Relaxed structures: Cs2Li2ZrSe4

In Cs2Li2ZrSe4, one Se atom in 16 was replaced by S or As. All runs used one cell of 36 atoms, in which the atoms and the lattice relaxed.

Cs2Li2ZrSe4 (started in C222), relaxed in B3LYP:
{"group": "C2", "cell": {"a": 6.506, "b": 14.785, "c": 6.482, "beta": 90.01}, "sites": [["Cs", "4c", 0.2499, 0.75, 0.7358], ["Li", "2a", 0, 0, 0], ["Li", "2b", 0, 0.5, 0.5], ["Se", "4c", 0.2296, 0.4053, 0.7703], ["Se", "4c", 0.2297, 0.5947, 0.2298], ["Zr", "2a", 0, 0.5, 0]]}

S substituting for Se in Cs2Li2ZrSe4 (C222), 1 in 16, relaxed in HSE06:
36
Lattice="3.1855 -7.1917 6.3593 3.1764 7.1894 6.3613 -12.7733 0.0082 0.0248" pbc="T T T"
Zr -9.571 0.011 0.034
Li 0.007 0.002 0.017
Se -11.047 -1.38 1.515
Se -4.673 -1.392 1.476
Se -8.073 1.386 1.507
Se -1.707 1.386 1.485
Li -9.523 -0.019 3.24
Li -3.201 0 3.184
Cs -4.787 -3.602 4.679
Cs 1.617 -3.583 4.685
Cs -8 3.607 4.702
Cs -1.598 3.586 4.677
Se -1.732 -1.386 4.896
Se -4.704 1.383 4.879
Se 1.694 1.384 4.874
S -8.186 -1.295 4.966
Li -6.445 -0.03 6.302
Zr -9.593 0.005 6.378
Zr -3.226 -0.001 6.367
Li -0.019 0 6.368
Se -4.717 -1.391 7.835
Se 1.696 -1.397 7.837
Se -8.097 1.387 7.853
Se -1.743 1.383 7.85
Cs 1.59 3.589 8.047
Cs -7.981 -3.566 8.057
Cs -1.605 -3.587 8.053
Cs -4.812 3.597 8.07
Li 3.183 0 9.537
Li -3.234 0 9.558
Se 4.666 -1.385 11.249
Se 1.694 1.389 11.246
Se -1.739 -1.38 11.264
Se -4.696 1.404 11.281
Li -0.016 0 12.726
Zr 3.175 -0.002 12.724

S substituting for Se in Cs2Li2ZrSe4 (C222), 1 in 16, relaxed in PBEsol:
36
Lattice="3.1325 -6.9974 6.2692 3.13 6.9917 6.2641 -12.5723 0.0022 0.0237" pbc="T T T"
Zr -9.421 0.005 0.031
Li 0.007 0.001 0.015
Se -10.896 -1.384 1.508
Se -4.62 -1.391 1.471
Se -7.927 1.383 1.499
Se -1.658 1.387 1.479
Li -3.149 0 3.138
Li -9.37 -0.03 3.189
Cs -4.729 -3.497 4.604
Cs 1.588 -3.488 4.603
Cs -7.874 3.503 4.617
Cs -1.576 3.488 4.596
Se -1.683 -1.388 4.807
Se -4.65 1.381 4.792
Se 1.651 1.376 4.782
S -8.039 -1.32 4.876
Li -6.339 -0.042 6.206
Zr -9.441 -0.009 6.283
Zr -3.173 -0.002 6.274
Li -0.018 0 6.274
Se -4.66 -1.393 7.737
Se 1.646 -1.397 7.741
Se -7.945 1.374 7.749
Se -1.691 1.381 7.752
Cs -1.581 -3.492 7.948
Cs 1.569 3.489 7.939
Cs -7.861 -3.48 7.951
Cs -4.731 3.501 7.976
Li -3.179 -0.006 9.417
Li 3.134 -0.002 9.396
Se -1.688 -1.389 11.081
Se 4.613 -1.39 11.066
Se -4.644 1.391 11.095
Se 1.648 1.386 11.063
Li -0.015 -0.002 12.536
Zr 3.126 -0.005 12.536

S substituting for Se in Cs2Li2ZrSe4 (C222), 1 in 16, relaxed in r2SCAN:
36
Lattice="3.1744 -7.1577 6.3502 3.1698 7.1526 6.3468 -12.7371 0.0042 0.0245" pbc="T T T"
Zr -9.545 0.007 0.033
Li 0.006 0.001 0.016
Se -11.027 -1.387 1.517
Se -4.67 -1.395 1.48
Se -8.042 1.385 1.51
Se -1.692 1.389 1.488
Li -9.496 -0.025 3.232
Li -3.191 0 3.179
Cs -4.787 -3.578 4.658
Cs 1.611 -3.568 4.658
Cs -7.975 3.584 4.674
Cs -1.597 3.568 4.651
Se -1.717 -1.391 4.88
S -8.152 -1.315 4.948
Se -4.701 1.384 4.865
Se 1.683 1.383 4.857
Li -6.423 -0.037 6.291
Zr -9.564 -0.006 6.365
Zr -3.215 -0.002 6.356
Li -0.017 -0.001 6.355
Se -4.71 -1.397 7.828
Se 1.681 -1.402 7.829
Se -8.064 1.381 7.842
Se -1.726 1.385 7.842
Cs 1.586 3.569 8.048
Cs -7.962 -3.557 8.06
Cs -1.602 -3.571 8.056
Cs -4.793 3.584 8.083
Li -3.222 -0.004 9.54
Li 3.174 -0.003 9.519
Se -1.723 -1.39 11.236
Se 4.661 -1.393 11.222
Se 1.68 1.39 11.218
Se -4.693 1.4 11.252
Li -0.016 -0.002 12.701
Zr 3.166 -0.005 12.7

S substituting for Se in Cs2Li2ZrSe4 (C222), 1 in 16, relaxed in B3LYP:
36
Lattice="3.2409 -7.3809 6.4568 3.2231 7.3811 6.4661 -12.9839 0.016 0.028" pbc="T T T"
Zr -9.73 0.018 0.039
Li 0.006 0.006 0.02
Se -11.214 -1.386 1.531
Se -4.735 -1.407 1.486
Se -8.218 1.403 1.522
Se -1.751 1.4 1.498
Li -3.256 -0.001 3.236
Li -9.68 -0.008 3.298
Cs -4.846 -3.71 4.751
Cs 1.65 -3.674 4.765
Cs -8.137 3.712 4.784
Cs -1.618 3.677 4.756
Se -1.779 -1.398 4.989
Se -4.769 1.398 4.968
Se 1.729 1.408 4.97
S -8.338 -1.282 5.056
Li -6.559 -0.02 6.398
Zr -3.285 0 6.469
Li -0.023 0.001 6.471
Zr 3.228 0.006 6.455
Li -3.26 7.382 6.475
Zr -0.017 7.382 6.47
Se -4.787 -1.404 7.946
Se 1.74 -1.41 7.947
Se -8.251 1.417 7.97
Se -1.794 1.398 7.964
Cs -1.631 -3.681 8.18
Cs -8.102 -3.641 8.176
Cs -4.9 3.689 8.189
Cs 1.62 3.693 8.175
Li -3.293 0.006 9.712
Li 3.234 0.003 9.689
Se 4.727 -1.393 11.442
Se 1.734 1.406 11.439
Se -1.79 -1.386 11.458
Se -4.76 1.432 11.479

As substituting for Se in Cs2Li2ZrSe4 (C222), 1 in 16, spin-polarized, relaxed in HSE06:
36
Lattice="3.2332 -7.211 6.3891 3.2256 7.22 6.4029 -12.8001 0.0068 -0.0588" pbc="T T T"
Zr -9.612 -0.001 -0.037
Li -6.41 -0.012 -0.014
Se -11.143 -1.393 1.388
Se -4.683 -1.392 1.454
Se -8.134 1.327 1.499
Se -1.732 1.399 1.456
Li -9.759 -0.034 3.137
Li -3.195 -0.01 3.176
Cs -4.777 -3.587 4.671
Cs 1.603 -3.614 4.657
Cs -7.954 3.615 4.66
Cs -1.583 3.608 4.686
As -8.013 -1.356 4.793
Se -1.678 -1.389 4.887
Se -4.692 1.336 4.911
Se 1.726 1.46 4.916
Li 0.046 0.004 6.35
Zr -9.548 0.09 6.316
Zr -3.16 -0.012 6.378
Li -6.353 -0.027 6.522
Se 1.824 -1.415 7.791
Se -1.669 1.395 7.83
Se -8.082 1.463 7.836
Se -4.603 -1.405 7.897
Cs -4.759 3.63 8.042
Cs -7.915 -3.593 8.071
Cs -1.56 -3.618 8.061
Cs 1.625 3.636 8.072
Li -3.128 0.027 9.568
Li 3.255 0.011 9.569
Se -1.66 -1.373 11.277
Se 4.738 -1.36 11.282
Se -4.606 1.44 11.282
Se 1.752 1.388 11.287
Li -6.353 0.039 12.705
Zr 3.249 0.014 12.766

As substituting for Se in Cs2Li2ZrSe4 (C222), 1 in 16, spin-polarized, relaxed in PBEsol:
36
Lattice="3.1817 -7.0031 6.2889 3.1674 7.0155 6.3101 -12.5955 0.0127 -0.0515" pbc="T T T"
Zr -9.456 0.003 -0.028
Se -10.987 -1.39 1.384
Se -4.625 -1.392 1.448
Se -7.973 1.308 1.519
Se -1.68 1.4 1.453
Li -9.613 -0.028 3.104
Li -3.141 -0.011 3.127
Cs -4.699 -3.474 4.584
Cs 1.588 -3.505 4.574
Cs -7.828 3.5 4.584
Cs -1.561 3.509 4.599
As -7.869 -1.315 4.703
Se -1.634 -1.385 4.801
Se -4.656 1.324 4.813
Se 1.662 1.463 4.827
Zr -9.4 0.101 6.225
Zr -3.118 -0.009 6.283
Li 0.04 0.003 6.262
Li -3.136 7.002 6.297
Li -6.264 -0.021 6.425
Se 1.771 -1.415 7.69
Se -1.632 1.402 7.73
Se -7.934 1.469 7.746
Se -4.555 -1.401 7.799
Cs -4.691 3.536 7.941
Cs -7.787 -3.473 7.963
Cs -1.536 -3.513 7.957
Cs 1.594 3.529 7.968
Li -3.089 0.04 9.428
Li 3.199 0.012 9.424
Se -1.622 -1.364 11.09
Se 4.683 -1.354 11.095
Se 1.699 1.391 11.098
Se -4.551 1.463 11.109
Li -6.256 0.054 12.517
Zr 3.195 0.019 12.573

As substituting for Se in Cs2Li2ZrSe4 (C222), 1 in 16, spin-polarized, relaxed in r2SCAN:
36
Lattice="3.2255 -7.1748 6.3749 3.2124 7.1855 6.3934 -12.7637 0.0117 -0.0562" pbc="T T T"
Zr -9.583 0.003 -0.035
Li -6.389 -0.011 -0.012
Se -11.118 -1.392 1.395
Se -4.676 -1.395 1.457
Se -8.098 1.335 1.505
Se -1.714 1.404 1.461
Li -9.732 -0.026 3.138
Li -3.185 -0.008 3.169
Cs -4.751 -3.576 4.642
Cs 1.605 -3.593 4.635
Cs -7.937 3.599 4.637
Cs -1.581 3.595 4.657
As -7.99 -1.346 4.785
Se -1.666 -1.39 4.873
Se -4.691 1.343 4.892
Se 1.705 1.465 4.901
Li 0.043 0.005 6.34
Zr -9.526 0.097 6.309
Zr -3.154 -0.009 6.365
Li -6.341 -0.022 6.508
Se 1.803 -1.415 7.788
Se -1.659 1.402 7.823
Se -8.05 1.472 7.832
Se -4.603 -1.403 7.887
Cs -4.753 3.61 8.042
Cs -7.897 -3.568 8.067
Cs -1.555 -3.597 8.068
Cs 1.615 3.615 8.078
Li -3.123 0.032 9.551
Li 3.246 0.013 9.552
Se -1.648 -1.371 11.251
Se 4.734 -1.362 11.256
Se -4.603 1.45 11.257
Se 1.738 1.395 11.261
Li -6.336 0.045 12.684
Zr 3.24 0.017 12.743

As substituting for Se in Cs2Li2ZrSe4 (C222), 1 in 16, spin-polarized, relaxed in B3LYP:
36
Lattice="3.2816 -7.4107 6.5025 3.2853 7.4076 6.4968 -13.0143 -0.003 -0.0598" pbc="T T T"
Zr -9.775 -0.008 -0.039
Li -6.52 -0.016 -0.017
Se -11.314 -1.411 1.402
Se -4.748 -1.412 1.463
Se -8.287 1.342 1.5
Se -1.781 1.41 1.468
Li -9.92 -0.042 3.188
Li -3.253 -0.012 3.227
Cs 1.622 -3.725 4.741
Cs -8.076 3.694 4.736
Cs -4.867 -3.693 4.754
Cs -1.601 3.689 4.767
As -8.172 -1.393 4.893
Se -1.724 -1.412 4.977
Se -4.748 1.349 5.006
Se 1.772 1.466 5.005
Li 0.046 -0.001 6.443
Zr -9.708 0.071 6.419
Zr -3.213 -0.022 6.481
Li -6.46 -0.038 6.628
Se 1.871 -1.441 7.903
Se -1.709 1.393 7.946
Se -8.23 1.458 7.949
Se -4.668 -1.428 8.01
Cs -8.052 -3.71 8.214
Cs -1.582 -3.714 8.186
Cs -4.832 3.718 8.168
Cs 1.661 3.731 8.189
Li -3.179 0.008 9.722
Li 3.317 0.002 9.726
Se -1.704 -1.408 11.474
Se 4.801 -1.386 11.477
Se -4.671 1.429 11.475
Se 1.796 1.388 11.483
Zr 3.3 -0.001 12.973
Li 6.553 0.019 12.974
